Relaxed structures: P63/mmc Ti(0001) on I-42d ZnGeP2(110)

11 cells of Ti(0001) on 2 of ZnGeP2(110), with [5-4-10] along [1-10]; the film is strained by +3.0% and −2.6% in the plane and −0.5% along its normal. The learned potential PET-MAD placed the film on the substrate, for up to three pairs of terminations. DFT then relaxed up to 6 Å on each side of the interface, with the rest of the substrate held and the rest of the film rigid, and the same atoms of each slab alone.

The interface (Ge24P48Ti55Zn24), relaxed in r2SCAN+rVV10:
151
Lattice="4.4856 6.2368 0 -8.6715 6.2368 0 0 0 46.08" pbc="T T F"
P -5.488 8.637 6.738
P 1.09 8.637 6.738
P -7.687 5.587 6.975
P -1.108 5.587 6.975
Zn -1.378 3.268 7.442
Zn -3.471 9.505 7.442
Ge -5.652 6.553 7.462
Ge 0.927 6.553 7.462
Zn -6.385 9.316 8.874
Zn 0.194 9.316 8.874
P 0.045 2.339 9.025
P -4.31 5.442 8.967
P 2.269 5.442 8.967
Ge -2.125 6.244 8.965
Ge 4.454 6.244 8.965
P -2.048 8.576 9.025
P -3.247 2.358 10.908
Ge -1.044 3.129 10.922
P -1.039 5.459 10.899
Zn -5.397 6.234 10.928
Zn 1.181 6.234 10.928
P -5.34 8.594 10.908
Ge -3.137 9.366 10.922
P -3.132 11.696 10.899
Zn 0 0 12.834
P 0.047 2.352 12.818
Ge -4.336 3.118 12.834
Ge 2.243 3.118 12.834
Zn -2.093 6.237 12.834
P -2.046 8.589 12.818
P -4.308 5.444 12.85
P 2.271 5.444 12.85
P -5.354 8.562 14.739
P 1.224 8.563 14.739
Zn -1.046 3.118 14.755
P -7.578 5.47 14.771
P -1 5.47 14.771
Ge -5.382 6.237 14.755
Ge 1.196 6.237 14.755
Zn -3.139 9.355 14.755
Ge 0 0 16.675
P 0.028 2.326 16.691
Zn -4.336 3.118 16.675
Zn 2.243 3.118 16.675
P -4.289 5.47 16.659
P 2.29 5.47 16.659
Ge -2.093 6.237 16.675
P -2.065 8.562 16.691
P -3.242 2.352 18.612
Ge -1.046 3.118 18.596
P -1.018 5.444 18.58
Zn -5.382 6.237 18.596
Zn 1.196 6.237 18.596
P -5.335 8.589 18.612
Ge -3.139 9.355 18.596
P -3.111 11.681 18.58
Zn 0 0 20.517
P 0.047 2.352 20.5
Ge -4.336 3.118 20.517
Ge 2.243 3.118 20.517
P -4.308 5.444 20.533
P 2.271 5.444 20.533
Zn -2.093 6.237 20.517
P -2.046 8.589 20.5
Zn -1.046 3.118 22.437
Ge -5.382 6.237 22.437
Ge 1.196 6.237 22.437
P -5.354 8.562 22.421
P 1.224 8.563 22.421
Zn -3.139 9.355 22.437
P -7.578 5.47 22.453
P -1 5.47 22.453
Ge -0.012 0.018 24.335
Zn -4.366 3.141 24.301
P 2.271 5.468 24.339
Zn -6.396 9.382 24.34
P 0.078 2.336 24.379
P -4.308 5.475 24.381
Ge -2.096 6.205 24.382
P -2.035 8.542 24.363
P 1.21 8.436 26.126
P -7.585 5.554 26.235
P -5.178 8.722 26.221
Ge -1.109 2.971 26.276
Zn 1.104 6.091 26.304
Zn -5.36 6.398 26.288
Ge -2.974 9.446 26.289
P -1.185 5.354 26.37
Zn -2.684 5.46 28.202
Zn -4.32 12.174 28.178
Ge -3.736 2.707 28.281
P 1.915 5.156 28.349
Ge -5.745 9.237 28.373
P -1.867 9.343 28.41
P -0.691 2.315 28.533
P -5.02 6.323 28.655
Ti 0.78 3.773 30.123
Ti -6.729 4.941 30.113
Ti -3.277 8.233 30.12
Ti 1.73 6.799 30.17
Ti -2.046 3.381 30.268
Ti -1.098 6.046 30.32
Ti -5.958 7.763 30.41
Ti -0.413 8.816 30.426
Ti -5.064 10.746 30.389
Ti 0.014 0.963 30.465
Ti -3.83 5.453 30.542
Ti 0.515 5.428 32.436
Ti -3.428 9.858 32.437
Ti -0.39 2.649 32.547
Ti -1.626 7.612 32.532
Ti 1.295 8.217 32.539
Ti -5.209 4.246 32.569
Ti -2.285 4.813 32.628
Ti 3.183 6.033 32.604
Ti -7.099 6.383 32.557
Ti -4.342 7.181 32.617
Ti -6.366 9.374 32.566
Ti -0.031 0.977 34.856
Ti -1.989 3.244 34.856
Ti 0.811 3.811 34.856
Ti -6.746 4.945 34.856
Ti -3.946 5.512 34.856
Ti -1.146 6.079 34.856
Ti 1.654 6.646 34.856
Ti -5.903 7.78 34.856
Ti -3.103 8.347 34.856
Ti -0.303 8.914 34.856
Ti -5.06 10.615 34.856
Ti -0.393 2.529 37.204
Ti -5.15 4.23 37.204
Ti -2.35 4.797 37.204
Ti 0.45 5.364 37.204
Ti 3.25 5.931 37.204
Ti -7.108 6.498 37.204
Ti -4.308 7.065 37.204
Ti -1.508 7.632 37.204
Ti 1.292 8.199 37.204
Ti -6.265 9.333 37.204
Ti -3.465 9.9 37.204
Ti -0.028 0.916 39.367
Ti -1.985 3.184 39.367
Ti 0.815 3.751 39.367
Ti -6.742 4.885 39.367
Ti -3.942 5.452 39.367
Ti -1.142 6.019 39.367
Ti 1.658 6.586 39.367
Ti -5.899 7.72 39.367
Ti -3.099 8.287 39.367
Ti -0.299 8.854 39.367
Ti -5.056 10.555 39.367

The strained slab of P63/mmc Ti(0001) alone (Ti55), relaxed in r2SCAN+rVV10:
55
Lattice="4.4856 6.2368 0 -8.6715 6.2368 0 0 0 22.4" pbc="T T F"
Ti -0.022 0.927 6.707
Ti -1.979 3.194 6.709
Ti 0.821 3.761 6.708
Ti -6.737 4.896 6.709
Ti -3.936 5.463 6.709
Ti -1.136 6.028 6.708
Ti 1.663 6.597 6.71
Ti -5.893 7.73 6.71
Ti -3.095 8.298 6.708
Ti -0.293 8.865 6.711
Ti -5.049 10.565 6.708
Ti -0.383 2.51 8.857
Ti -5.142 4.214 8.857
Ti -2.342 4.779 8.857
Ti 0.458 5.345 8.858
Ti 3.259 5.913 8.856
Ti -7.1 6.481 8.857
Ti -4.298 7.046 8.858
Ti -1.499 7.613 8.856
Ti 1.302 8.181 8.859
Ti -6.255 9.317 8.856
Ti -3.456 9.882 8.858
Ti -0.01 0.951 11.201
Ti -1.967 3.219 11.201
Ti 0.833 3.786 11.201
Ti -6.724 4.92 11.201
Ti -3.925 5.487 11.201
Ti -1.124 6.054 11.201
Ti 1.676 6.621 11.201
Ti -5.882 7.755 11.201
Ti -3.082 8.322 11.201
Ti -0.282 8.889 11.201
Ti -5.039 10.59 11.201
Ti -0.372 2.503 13.548
Ti -5.129 4.204 13.548
Ti -2.329 4.771 13.548
Ti 0.471 5.338 13.548
Ti 3.271 5.905 13.548
Ti -7.086 6.472 13.548
Ti -4.286 7.039 13.548
Ti -1.486 7.606 13.548
Ti 1.314 8.173 13.548
Ti -6.243 9.307 13.548
Ti -3.443 9.874 13.548
Ti -0.006 0.891 15.712
Ti -1.963 3.159 15.712
Ti 0.837 3.726 15.712
Ti -6.721 4.86 15.712
Ti -3.921 5.427 15.712
Ti -1.121 5.994 15.712
Ti 1.679 6.561 15.712
Ti -5.878 7.695 15.712
Ti -3.078 8.262 15.712
Ti -0.278 8.829 15.712
Ti -5.035 10.53 15.712
